Relaxed structures from a DFT study of a vacancy of Ga in free-standing monolayer GaS

They can include metastable forms and reference structures, such as a clean host or a free molecule. Learned potentials proposed many of the starting structures, and made any amorphous part.

A slab (Ga71S72, net moment 1 μB), relaxed in HSE06:
143
Lattice="21.5908 0 0 -10.7954 18.6982 0 0 0 21" pbc="T T F"
S -5.286 17.651 8.025
S 3.581 2.138 8.092
S -7.12 14.466 8.138
S -3.537 14.512 8.135
S -8.959 17.695 8.129
S 7.207 2.092 8.177
S 10.812 2.082 8.209
S 1.765 5.159 8.224
S 5.387 5.209 8.215
S 8.995 5.202 8.206
S 12.602 5.19 8.225
S -3.579 8.272 8.237
S 3.594 8.301 8.234
S 7.192 8.316 8.214
S 10.788 8.309 8.213
S 14.4 8.294 8.216
S -5.367 11.382 8.171
S -1.772 11.401 8.207
S 1.817 11.419 8.224
S 5.41 11.441 8.243
S 8.981 11.436 8.221
S 12.589 11.405 8.17
S 0.042 14.533 8.203
S 10.744 14.537 8.219
S 7.209 14.591 8.221
S -1.742 17.658 8.177
S 1.843 17.663 8.234
S 14.417 2.073 8.268
S 18.011 2.069 8.254
S -1.776 5.146 8.252
S 16.209 5.178 8.267
S 0.007 8.279 8.255
S 3.631 14.555 8.258
S 5.453 17.665 8.257
S -0.005 1.783 8.885
Ga -8.945 15.638 8.879
S 9.247 17.816 8.888
Ga -7.136 18.692 9.011
Ga -5.324 15.61 9.135
Ga 5.37 3.103 9.228
Ga 14.415 12.4 9.219
Ga -3.579 12.451 9.237
Ga -1.766 15.578 9.235
Ga -3.57 18.692 9.2
Ga 10.825 0.004 9.273
Ga 1.844 3.103 9.343
Ga 8.999 3.119 9.259
Ga 12.6 3.115 9.297
Ga 16.225 3.099 9.338
Ga -3.568 6.199 9.323
Ga 0.001 6.198 9.331
Ga 3.567 6.208 9.288
Ga 7.19 6.234 9.275
Ga 10.793 6.228 9.279
Ga 14.399 6.223 9.299
Ga -5.382 9.322 9.275
Ga -1.789 9.333 9.296
Ga 1.803 9.343 9.3
Ga 5.397 9.348 9.29
Ga 12.595 9.336 9.266
Ga 8.987 9.351 9.28
Ga 10.804 12.442 9.259
Ga 0.017 12.459 9.277
Ga 3.604 12.468 9.303
Ga 7.202 12.511 9.298
Ga 1.818 15.587 9.296
Ga 5.424 15.602 9.336
Ga 3.639 18.69 9.323
Ga 17.965 0.049 9.415
Ga 19.748 3.118 9.41
Ga 8.972 15.583 9.379
Ga 21.297 0.176 10.851
Ga 3.652 0.081 11.457
Ga -5.369 15.63 11.59
Ga 12.534 15.598 11.575
Ga 7.17 0 11.667
Ga 10.779 0.006 11.734
Ga 5.363 3.098 11.698
Ga 8.984 3.115 11.72
Ga 7.185 6.228 11.735
Ga 10.785 6.231 11.741
Ga 12.589 9.35 11.729
Ga -5.405 9.358 11.738
Ga 8.986 9.352 11.742
Ga 14.382 12.44 11.67
Ga -3.606 12.476 11.699
Ga -0.004 12.469 11.74
Ga 10.794 12.452 11.715
Ga -1.805 15.587 11.698
Ga 1.819 3.134 11.771
Ga 12.578 3.119 11.757
Ga 16.192 3.118 11.808
Ga 19.689 3.179 11.848
Ga -3.592 6.238 11.792
Ga -0.009 6.216 11.802
Ga 3.565 6.215 11.756
Ga 14.384 6.239 11.758
Ga 5.393 9.347 11.75
Ga -1.805 9.355 11.755
Ga 1.795 9.351 11.76
Ga 3.59 12.467 11.762
Ga 7.191 12.504 11.769
Ga 1.786 15.588 11.756
Ga 5.397 15.599 11.81
Ga 8.929 15.585 11.795
Ga 3.59 18.691 11.792
Ga 17.88 0.064 11.853
S -9.237 17.824 12.022
S -0.05 1.951 12.528
S 9.071 17.78 12.545
S -7.235 14.613 12.58
S -3.638 14.568 12.735
S 10.834 14.57 12.726
S -5.476 17.67 12.684
S 3.6 2.007 12.778
S 7.175 2.063 12.752
S 10.77 2.078 12.806
S 14.363 2.083 12.838
S 5.385 5.171 12.783
S 8.983 5.188 12.799
S 12.579 5.202 12.819
S 16.175 5.218 12.839
S -3.614 8.338 12.824
S -0.006 8.321 12.828
S 3.596 8.304 12.815
S 7.194 8.307 12.811
S 10.791 8.318 12.8
S 14.384 8.329 12.807
S -1.819 11.448 12.795
S 1.787 11.432 12.823
S 5.399 11.428 12.816
S 9.002 11.442 12.803
S 12.6 11.441 12.785
S -5.414 11.461 12.777
S -0.027 14.549 12.799
S 3.579 14.542 12.83
S -1.84 17.66 12.762
S 1.764 17.661 12.825
S -1.811 5.239 12.926
S 1.79 5.188 12.884
S 7.177 14.548 12.914
S 5.347 17.649 12.927
S 17.936 2.113 12.975

A slab (Ga71S72, charge -1), relaxed in r2SCAN+rVV10:
143
Lattice="21.4627 0 0 -10.7314 18.5873 0 0 0 21" pbc="T T F"
S 7.095 14.383 7.997
S 5.272 17.54 7.998
S 17.894 2.152 8.108
S 3.535 14.432 8.13
S 10.811 14.42 8.108
S 8.878 17.517 8.11
S 10.695 2.066 8.213
S 14.288 2.081 8.17
S 8.916 5.147 8.234
S 12.508 5.166 8.203
S 16.097 5.187 8.208
S 3.552 8.211 8.246
S 7.137 8.228 8.213
S 10.728 8.248 8.203
S -3.571 8.261 8.224
S 14.309 8.261 8.207
S 1.767 11.332 8.2
S 5.342 11.311 8.168
S 8.947 11.333 8.17
S 12.541 11.346 8.207
S -5.362 11.363 8.224
S -1.797 11.353 8.227
S -0.034 14.451 8.2
S -1.844 17.557 8.245
S 1.736 17.557 8.168
S 7.099 2.052 8.29
S -1.771 5.148 8.262
S 1.747 5.075 8.335
S 5.326 5.122 8.291
S -0.003 8.225 8.268
S -7.159 14.479 8.261
S -3.61 14.471 8.267
S -5.462 17.562 8.334
S 3.507 2.024 8.365
S -0.067 1.903 8.668
S -9.117 17.577 8.668
Ga 17.765 0.031 9.042
Ga 8.909 15.369 9.041
Ga 5.362 15.487 9.116
Ga 16.102 3.1 9.24
Ga 3.566 12.378 9.234
Ga 7.138 12.382 9.194
Ga 10.736 12.394 9.24
Ga 1.771 15.486 9.234
Ga 3.561 18.577 9.195
Ga 10.699 -0.001 9.283
Ga 8.911 3.085 9.318
Ga 12.502 3.096 9.265
Ga -3.567 6.196 9.306
Ga 7.128 6.174 9.318
Ga 10.717 6.187 9.286
Ga 14.304 6.197 9.281
Ga -5.365 9.294 9.289
Ga -1.789 9.288 9.312
Ga 1.781 9.279 9.312
Ga 5.349 9.266 9.283
Ga 8.932 9.278 9.265
Ga 12.52 9.288 9.28
Ga -7.149 12.4 9.305
Ga -3.582 12.393 9.312
Ga -0.005 12.388 9.284
Ga -1.804 15.49 9.311
Ga 5.309 3.065 9.4
Ga 19.58 3.133 9.448
Ga -0.01 6.167 9.389
Ga 3.537 6.156 9.364
Ga 12.504 15.39 9.447
Ga -5.395 15.494 9.389
Ga -3.631 18.572 9.364
Ga 3.551 0.022 9.564
Ga 1.795 3.063 9.565
Ga 10.398 18.395 9.627
Ga 17.944 0.078 11.445
Ga 9.04 15.5 11.444
Ga 7.19 12.461 11.637
Ga 5.423 15.522 11.558
Ga 3.655 18.583 11.638
Ga 10.765 0 11.718
Ga 12.528 3.091 11.7
Ga 16.142 3.081 11.683
Ga -3.559 6.208 11.745
Ga 10.729 6.194 11.723
Ga 14.314 6.19 11.716
Ga -5.361 9.296 11.724
Ga -1.782 9.304 11.749
Ga 1.803 9.314 11.748
Ga 5.383 9.322 11.718
Ga 8.941 9.303 11.7
Ga 12.518 9.3 11.715
Ga -7.134 12.401 11.744
Ga -3.565 12.392 11.748
Ga 0.021 12.403 11.721
Ga 3.603 12.415 11.669
Ga 10.74 12.438 11.682
Ga -1.764 15.491 11.747
Ga 1.822 15.5 11.669
Ga 5.322 3.072 11.842
Ga 8.938 3.09 11.754
Ga 0.003 6.196 11.834
Ga 3.563 6.209 11.803
Ga 7.145 6.195 11.754
Ga -5.364 15.491 11.833
S 9.412 17.825 11.752
Ga -3.572 18.568 11.802
Ga -1.724 3.118 11.879
Ga -8.892 15.534 11.878
Ga 1.735 3.082 11.989
Ga -7.195 18.548 11.988
S 7.237 14.576 12.64
S 5.511 17.565 12.64
S 14.332 2.047 12.731
S 5.411 11.424 12.738
S 8.939 11.388 12.73
S 3.653 14.5 12.693
S 1.868 17.561 12.738
S 17.881 1.993 12.762
S 10.755 2.062 12.797
S 16.099 5.145 12.775
S 8.951 5.167 12.813
S 12.524 5.154 12.784
S -3.584 8.28 12.811
S 0.011 8.307 12.836
S 3.606 8.316 12.823
S 7.164 8.283 12.797
S 10.726 8.269 12.784
S 14.305 8.259 12.789
S -5.352 11.343 12.811
S -1.762 11.374 12.811
S 1.828 11.4 12.786
S 12.506 11.369 12.774
S -3.531 14.443 12.836
S 0.056 14.47 12.785
S 10.667 14.487 12.761
S -1.726 17.552 12.822
S -0.032 2.092 12.899
S 7.176 2.062 12.856
S -1.823 5.232 12.898
S 1.806 5.244 12.937
S 5.375 5.183 12.856
S -7.112 14.392 12.897
S -8.936 17.512 12.897
S -5.287 17.529 12.936
S 3.597 2.076 13.003

A slab (Ga71S72, charge -1), relaxed in r2SCAN+rVV10:
143
Lattice="21.4627 0 0 -10.7314 18.5873 0 0 0 21" pbc="T T F"
S -7.094 14.386 8.044
S -5.273 17.539 8.043
S 3.556 2.114 8.096
S -3.527 14.429 8.148
S 10.678 14.452 8.099
S -8.91 17.536 8.073
S 7.161 2.072 8.18
S 10.749 2.067 8.21
S -1.76 5.114 8.248
S 1.758 5.132 8.223
S 5.355 5.172 8.218
S 8.943 5.168 8.206
S 12.53 5.158 8.223
S -3.555 8.223 8.236
S 14.317 8.247 8.21
S 3.575 8.25 8.234
S 7.152 8.264 8.212
S 10.728 8.26 8.207
S -5.336 11.316 8.176
S -1.759 11.333 8.203
S 1.806 11.35 8.225
S 5.376 11.369 8.236
S 8.931 11.365 8.22
S 12.518 11.352 8.18
S 0.038 14.446 8.204
S 7.168 14.502 8.228
S -1.735 17.552 8.176
S 1.834 17.556 8.237
S 17.918 2.046 8.255
S 14.337 2.057 8.267
S 16.119 5.144 8.267
S 0.009 8.23 8.257
S 3.61 14.466 8.259
S 5.426 17.555 8.252
S 0.014 1.77 8.877
S 9.21 17.693 8.886
Ga -8.908 15.518 9.026
Ga -7.161 18.544 9.024
Ga -5.364 15.49 9.134
Ga 5.327 3.067 9.238
Ga -7.131 12.399 9.211
Ga -3.562 12.379 9.244
Ga 10.74 12.441 9.241
Ga -1.769 15.484 9.244
Ga -3.571 18.565 9.211
Ga 10.755 -0.002 9.281
Ga 8.939 3.093 9.267
Ga 12.529 3.094 9.302
Ga 16.143 3.072 9.343
Ga -3.539 6.162 9.328
Ga 0.004 6.158 9.34
Ga 3.548 6.167 9.296
Ga 7.147 6.195 9.282
Ga 10.732 6.197 9.283
Ga 14.317 6.191 9.302
Ga -5.352 9.276 9.281
Ga -1.779 9.281 9.303
Ga 1.795 9.287 9.308
Ga 5.368 9.293 9.295
Ga 8.94 9.302 9.283
Ga 12.523 9.301 9.267
Ga 0.014 12.385 9.285
Ga 3.587 12.391 9.309
Ga 7.166 12.433 9.299
Ga 1.806 15.489 9.304
Ga 5.401 15.506 9.343
Ga 3.627 18.573 9.33
Ga 17.884 0.025 9.418
Ga 1.843 3.082 9.354
Ga 19.652 3.089 9.415
Ga 8.986 15.452 9.36
Ga 21.236 0.126 10.876
Ga 3.584 0.053 11.447
Ga 12.478 15.457 11.448
Ga -5.398 15.509 11.579
Ga 10.71 0 11.716
Ga 5.322 3.067 11.683
Ga 8.926 3.092 11.701
Ga 12.506 3.099 11.737
Ga 3.546 6.178 11.741
Ga 7.143 6.192 11.717
Ga 10.724 6.201 11.721
Ga 14.302 6.208 11.737
Ga -5.376 9.314 11.716
Ga -1.794 9.303 11.737
Ga 1.788 9.296 11.743
Ga 5.367 9.294 11.731
Ga 8.941 9.306 11.718
Ga 12.518 9.313 11.702
Ga -7.163 12.438 11.651
Ga -3.586 12.404 11.68
Ga -0.004 12.395 11.723
Ga 3.575 12.392 11.744
Ga 7.155 12.428 11.743
Ga 10.737 12.445 11.686
Ga -1.803 15.493 11.68
Ga 1.778 15.491 11.739
Ga -3.621 18.573 11.65
Ga 17.79 0.045 11.83
Ga 1.815 3.115 11.762
Ga 16.108 3.093 11.787
Ga 19.587 3.159 11.827
Ga -3.565 6.204 11.772
Ga -0.005 6.177 11.786
Ga 5.38 15.504 11.79
Ga 8.943 15.459 11.767
Ga 3.577 18.574 11.774
S -9.179 17.691 12.106
S -0.045 1.955 12.536
S 9.016 17.649 12.543
S 7.133 2.046 12.743
S 12.527 11.387 12.744
S -7.196 14.531 12.67
S -3.62 14.482 12.713
S -5.451 17.555 12.669
S 3.58 1.993 12.778
S 10.708 2.065 12.794
S 14.282 2.069 12.824
S 5.356 5.139 12.773
S 8.933 5.157 12.786
S 12.508 5.171 12.805
S 16.082 5.186 12.823
S -3.593 8.291 12.812
S -0.004 8.274 12.817
S 3.58 8.257 12.806
S 7.158 8.26 12.798
S 10.733 8.273 12.786
S 14.298 8.283 12.794
S -5.385 11.397 12.755
S -1.805 11.38 12.789
S 1.78 11.364 12.813
S 5.37 11.359 12.807
S 8.959 11.379 12.775
S -0.026 14.462 12.789
S 3.564 14.454 12.819
S 10.797 14.49 12.781
S -1.83 17.554 12.755
S 1.755 17.555 12.812
S -1.799 5.212 12.917
S 1.784 5.166 12.881
S 7.149 14.46 12.884
S 5.318 17.541 12.92
S 17.84 2.093 12.957

A slab (Ga71S72, charge -1), relaxed in r2SCAN+rVV10:
143
Lattice="21.4627 0 0 -10.7314 18.5873 0 0 0 21" pbc="T T F"
S 3.574 2.065 8.147
S 17.89 2.064 8.145
S 10.731 14.458 8.147
S 7.147 2.06 8.223
S 10.731 2.065 8.207
S 14.316 2.06 8.22
S -1.774 5.154 8.171
S 1.775 5.154 8.171
S 5.358 5.16 8.222
S 8.94 5.162 8.21
S 12.523 5.162 8.209
S 16.105 5.161 8.22
S -3.575 8.257 8.213
S 0 8.253 8.219
S 3.576 8.257 8.212
S 7.155 8.261 8.207
S 10.732 8.265 8.211
S 14.309 8.262 8.207
S -5.367 11.361 8.215
S -1.788 11.359 8.207
S 1.788 11.359 8.205
S 5.368 11.361 8.212
S 8.942 11.367 8.223
S 12.522 11.368 8.224
S -7.151 14.47 8.171
S -3.582 14.46 8.222
S 0 14.456 8.207
S 3.583 14.46 8.219
S 7.154 14.471 8.17
S -5.376 17.546 8.17
S 5.378 17.546 8.168
S -1.792 17.555 8.214
S 1.792 17.555 8.213
S 0.002 1.859 8.674
S -9.114 17.652 8.657
S 9.118 17.653 8.662
Ga 3.602 0.027 9.29
Ga 10.732 0 9.282
Ga 17.861 0.029 9.291
Ga 1.829 3.106 9.3
Ga 5.325 3.075 9.278
Ga 8.938 3.093 9.283
Ga 12.525 3.093 9.282
Ga 16.138 3.075 9.275
Ga 19.635 3.105 9.299
Ga -3.546 6.178 9.277
Ga 0.001 6.167 9.277
Ga 3.548 6.178 9.277
Ga 7.147 6.195 9.283
Ga 10.732 6.196 9.281
Ga 14.316 6.195 9.282
Ga -5.365 9.293 9.283
Ga -1.788 9.293 9.282
Ga 1.789 9.293 9.281
Ga 5.366 9.293 9.281
Ga 8.941 9.301 9.284
Ga 12.523 9.301 9.285
Ga -7.153 12.426 9.28
Ga -3.577 12.392 9.284
Ga 0.001 12.391 9.281
Ga 3.578 12.392 9.281
Ga 7.155 12.426 9.278
Ga 10.732 12.439 9.279
Ga -5.39 15.504 9.278
Ga -1.789 15.49 9.284
Ga 1.79 15.49 9.282
Ga 5.391 15.504 9.276
Ga 8.955 15.451 9.294
Ga 12.509 15.453 9.291
Ga -3.607 18.57 9.28
Ga 3.608 18.57 9.277
Ga 0 -0.001 10.504
Ga 3.606 0.032 11.701
Ga 10.731 0 11.719
Ga 17.858 0.03 11.702
Ga 1.824 3.107 11.712
Ga 5.325 3.075 11.723
Ga 8.938 3.093 11.718
Ga 12.525 3.093 11.716
Ga 16.138 3.075 11.721
Ga 19.639 3.107 11.71
Ga -3.547 6.18 11.721
Ga 0 6.168 11.724
Ga 3.547 6.179 11.721
Ga 7.147 6.195 11.717
Ga 10.732 6.196 11.719
Ga 14.316 6.195 11.717
Ga -5.366 9.295 11.719
Ga -1.788 9.294 11.717
Ga 1.789 9.294 11.717
Ga 5.366 9.295 11.717
Ga 8.941 9.301 11.718
Ga 12.523 9.301 11.719
Ga -7.155 12.427 11.724
Ga -3.578 12.393 11.72
Ga 0 12.392 11.719
Ga 3.578 12.393 11.717
Ga 7.155 12.427 11.722
Ga 10.732 12.439 11.725
Ga -5.391 15.505 11.725
Ga -1.789 15.491 11.719
Ga 1.789 15.49 11.718
Ga 5.391 15.504 11.723
Ga 8.955 15.454 11.705
Ga 12.507 15.451 11.703
Ga -3.607 18.571 11.723
Ga 3.607 18.571 11.721
S 0 1.87 12.348
S -9.118 17.658 12.33
S 9.116 17.658 12.334
S 7.148 2.061 12.779
S 10.732 2.066 12.793
S 14.315 2.06 12.776
S -1.776 5.16 12.83
S 1.776 5.16 12.831
S 5.358 5.161 12.778
S 8.94 5.162 12.79
S 12.523 5.161 12.79
S 16.106 5.16 12.776
S -3.576 8.259 12.787
S 0 8.256 12.779
S 3.576 8.259 12.786
S 7.154 8.261 12.793
S 10.732 8.264 12.791
S 14.309 8.261 12.794
S -5.368 11.363 12.789
S -1.787 11.36 12.795
S 1.788 11.36 12.793
S 5.368 11.363 12.787
S 8.941 11.368 12.779
S 12.521 11.368 12.781
S -7.155 14.474 12.831
S -3.583 14.461 12.782
S 0.001 14.457 12.795
S 3.584 14.461 12.779
S 7.154 14.473 12.83
S -5.38 17.548 12.831
S 5.378 17.547 12.829
S -1.792 17.556 12.789
S 1.793 17.556 12.787
S 3.576 2.063 12.855
S 17.887 2.064 12.853
S 10.732 14.462 12.855

A slab (Ga71S72, charge -1), relaxed in HSE06:
143
Lattice="21.5908 0 0 -10.7954 18.6982 0 0 0 21" pbc="T T F"
S -7.131 14.466 8.031
S -8.941 17.628 8.024
S -5.297 17.641 8.03
S 3.574 2.129 8.09
S -3.544 14.511 8.141
S 10.739 14.539 8.089
S 7.204 2.085 8.176
S 10.813 2.079 8.212
S 1.765 5.158 8.227
S 5.385 5.202 8.216
S 8.995 5.199 8.207
S 12.605 5.188 8.228
S -3.577 8.269 8.24
S 3.594 8.297 8.235
S 7.193 8.313 8.211
S 10.791 8.309 8.206
S 14.402 8.294 8.212
S -5.367 11.38 8.174
S -1.769 11.397 8.204
S 1.817 11.416 8.225
S 5.407 11.437 8.234
S 8.983 11.434 8.215
S 12.592 11.418 8.175
S 0.04 14.531 8.203
S 7.212 14.591 8.226
S -1.744 17.656 8.174
S 1.846 17.661 8.239
S 14.422 2.07 8.273
S 18.021 2.061 8.259
S -1.772 5.14 8.258
S 16.213 5.174 8.273
S 0.008 8.276 8.258
S 3.632 14.553 8.257
S 5.459 17.663 8.257
S 0.007 1.772 8.894
S 9.265 17.808 8.895
Ga -8.958 15.614 8.993
Ga -7.204 18.65 8.993
Ga -5.392 15.579 9.113
Ga 5.357 3.084 9.224
Ga -7.174 12.472 9.196
Ga -3.582 12.451 9.232
Ga 10.803 12.517 9.224
Ga -1.779 15.575 9.232
Ga -3.592 18.675 9.196
Ga 1.848 3.092 9.346
Ga 8.991 3.111 9.258
Ga 12.602 3.112 9.299
Ga 16.238 3.091 9.342
Ga -3.562 6.197 9.326
Ga 0.004 6.193 9.336
Ga 3.567 6.201 9.288
Ga 7.187 6.232 9.273
Ga 10.794 6.234 9.276
Ga 14.402 6.228 9.299
Ga -5.384 9.331 9.273
Ga -1.789 9.333 9.297
Ga 1.804 9.34 9.301
Ga 5.399 9.348 9.285
Ga 8.992 9.359 9.272
Ga 12.597 9.356 9.257
Ga 0.014 12.457 9.276
Ga 3.609 12.466 9.299
Ga 7.208 12.509 9.287
Ga 1.818 15.581 9.295
Ga 5.434 15.598 9.334
Ga 9.042 15.552 9.346
Ga 0.023 18.696 9.273
Ga 3.648 18.684 9.325
Ga 17.991 0.03 9.416
Ga 19.766 3.103 9.416
Ga 21.354 0.137 10.886
Ga 3.603 0.052 11.438
Ga 12.551 15.551 11.438
Ga -5.431 15.601 11.582
Ga 10.772 -0.001 11.733
Ga 5.352 3.085 11.693
Ga 8.977 3.109 11.717
Ga 7.184 6.229 11.732
Ga 10.786 6.238 11.738
Ga 5.397 9.349 11.746
Ga -5.409 9.369 11.733
Ga 8.993 9.362 11.731
Ga 12.591 9.369 11.716
Ga -7.207 12.513 11.659
Ga -3.609 12.478 11.693
Ga -0.005 12.469 11.738
Ga 10.8 12.52 11.692
Ga -1.815 15.584 11.692
Ga -3.645 18.684 11.659
Ga 17.897 0.051 11.849
Ga 1.823 3.128 11.775
Ga 12.579 3.117 11.757
Ga 16.201 3.112 11.81
Ga 19.699 3.173 11.85
Ga -3.588 6.24 11.794
Ga -0.006 6.214 11.806
Ga 3.566 6.212 11.757
Ga 14.386 6.246 11.757
Ga -1.805 9.358 11.756
Ga 1.798 9.35 11.76
Ga 3.596 12.466 11.759
Ga 7.199 12.504 11.755
Ga 1.789 15.582 11.754
Ga 5.411 15.596 11.805
Ga 8.997 15.555 11.774
Ga 3.597 18.686 11.793
S -9.242 17.8 12.08
S -0.049 1.961 12.542
S 9.072 17.759 12.542
S 7.172 2.056 12.746
S 12.6 11.459 12.745
S -7.244 14.621 12.661
S -3.645 14.57 12.716
S -5.489 17.661 12.661
S 3.601 1.998 12.773
S 10.769 2.076 12.803
S 14.365 2.08 12.837
S 5.387 5.167 12.779
S 8.984 5.188 12.793
S 12.58 5.203 12.815
S 16.176 5.218 12.838
S -3.615 8.341 12.822
S -0.004 8.323 12.828
S 3.6 8.305 12.812
S 7.199 8.309 12.803
S 10.795 8.324 12.792
S 14.382 8.334 12.803
S -1.817 11.448 12.796
S 1.79 11.432 12.82
S 5.403 11.428 12.812
S 9.014 11.449 12.778
S -5.419 11.467 12.76
S -0.027 14.548 12.795
S 3.585 14.54 12.826
S 10.865 14.58 12.773
S -1.845 17.658 12.759
S 1.764 17.658 12.821
S -1.81 5.241 12.929
S 1.793 5.192 12.888
S 7.195 14.549 12.887
S 5.351 17.645 12.927
S 17.942 2.107 12.976

A slab (Ga71S72, charge -2, net moment 1 μB), relaxed in r2SCAN+rVV10:
143
Lattice="21.4627 0 0 -10.7314 18.5873 0 0 0 21" pbc="T T F"
S 0 2.022 8.241
S 3.575 2.065 8.193
S 7.155 2.063 8.224
S 10.731 2.064 8.229
S 14.308 2.064 8.225
S 17.888 2.065 8.194
S -1.799 5.191 8.194
S 1.799 5.191 8.194
S 5.364 5.165 8.226
S 8.942 5.163 8.228
S 12.52 5.163 8.229
S 16.098 5.165 8.225
S -3.58 8.27 8.223
S 0 8.274 8.222
S 3.581 8.27 8.224
S 7.153 8.262 8.229
S 10.731 8.262 8.228
S 14.309 8.262 8.229
S -5.359 11.351 8.223
S -1.786 11.36 8.224
S 1.787 11.36 8.224
S 5.36 11.352 8.223
S 8.941 11.36 8.224
S 12.522 11.36 8.224
S -7.135 14.433 8.194
S 7.135 14.434 8.194
S -3.565 14.45 8.221
S 0 14.454 8.225
S 3.566 14.451 8.221
S 10.732 14.46 8.192
S -8.976 17.573 8.231
S -5.335 17.55 8.195
S -1.779 17.553 8.223
S 1.779 17.553 8.224
S 5.336 17.551 8.195
S 8.976 17.574 8.233
Ga -1.705 3.05 9.219
Ga 1.706 3.05 9.219
Ga -8.943 15.586 9.216
Ga 8.943 15.586 9.217
Ga -7.239 18.539 9.216
Ga 7.239 18.54 9.217
Ga 5.325 3.074 9.28
Ga 8.933 3.091 9.297
Ga 12.53 3.09 9.297
Ga 16.138 3.074 9.279
Ga -3.557 6.189 9.286
Ga 0 6.176 9.264
Ga 3.557 6.189 9.287
Ga 7.143 6.192 9.298
Ga 10.731 6.196 9.299
Ga 14.32 6.192 9.297
Ga -5.36 9.297 9.299
Ga -1.788 9.291 9.294
Ga 1.788 9.292 9.294
Ga 5.361 9.297 9.3
Ga 8.941 9.307 9.297
Ga 12.522 9.307 9.297
Ga -7.15 12.413 9.286
Ga -3.578 12.393 9.294
Ga 0 12.391 9.297
Ga 3.579 12.394 9.294
Ga 7.15 12.414 9.286
Ga 10.732 12.44 9.278
Ga -5.382 15.499 9.264
Ga -1.791 15.49 9.294
Ga 1.791 15.49 9.294
Ga 5.383 15.5 9.264
Ga -3.593 18.574 9.287
Ga 0 18.581 9.3
Ga 3.593 18.574 9.287
Ga 0.001 0.002 11.536
Ga 3.578 -0.002 11.653
Ga 17.885 -0.002 11.654
Ga -1.787 3.101 11.655
Ga 1.788 3.101 11.655
Ga 5.341 3.083 11.716
Ga 8.935 3.092 11.733
Ga 12.528 3.091 11.733
Ga 16.122 3.083 11.715
Ga -3.563 6.189 11.723
Ga 0 6.18 11.708
Ga 3.563 6.189 11.724
Ga 7.144 6.193 11.733
Ga 10.731 6.197 11.736
Ga 14.318 6.193 11.733
Ga -5.362 9.296 11.735
Ga -1.788 9.29 11.731
Ga 1.788 9.29 11.731
Ga 5.362 9.297 11.735
Ga 8.941 9.305 11.733
Ga 12.522 9.305 11.733
Ga -7.153 12.408 11.723
Ga -3.579 12.394 11.731
Ga 0 12.392 11.734
Ga 3.58 12.395 11.731
Ga 7.153 12.408 11.723
Ga 10.732 12.422 11.714
Ga -8.94 15.491 11.653
Ga -5.38 15.498 11.707
Ga -1.792 15.49 11.731
Ga 1.792 15.491 11.731
Ga 5.38 15.498 11.707
Ga 8.941 15.491 11.653
Ga -3.589 18.579 11.723
Ga 0 18.583 11.735
Ga 3.59 18.579 11.724
S 0 2.069 12.728
S -8.94 17.554 12.727
S 8.941 17.554 12.727
S 3.565 2.058 12.781
S 7.147 2.063 12.8
S 10.731 2.065 12.808
S 14.316 2.063 12.799
S 17.898 2.058 12.781
S -1.786 5.162 12.797
S 1.785 5.162 12.797
S 5.359 5.158 12.799
S 8.941 5.162 12.807
S 12.522 5.162 12.807
S 16.103 5.158 12.799
S -3.576 8.261 12.808
S 0 8.257 12.797
S 3.576 8.261 12.808
S 7.154 8.262 12.808
S 10.731 8.264 12.807
S 14.309 8.262 12.808
S -5.365 11.361 12.807
S -1.788 11.359 12.807
S 1.789 11.359 12.807
S 5.366 11.361 12.807
S 8.944 11.368 12.798
S 12.519 11.368 12.798
S -7.155 14.461 12.795
S -3.581 14.459 12.797
S 0 14.457 12.807
S 3.582 14.46 12.796
S 7.155 14.462 12.795
S 10.732 14.472 12.78
S -5.369 17.553 12.795
S -1.79 17.553 12.808
S 1.79 17.554 12.808
S 5.369 17.554 12.795
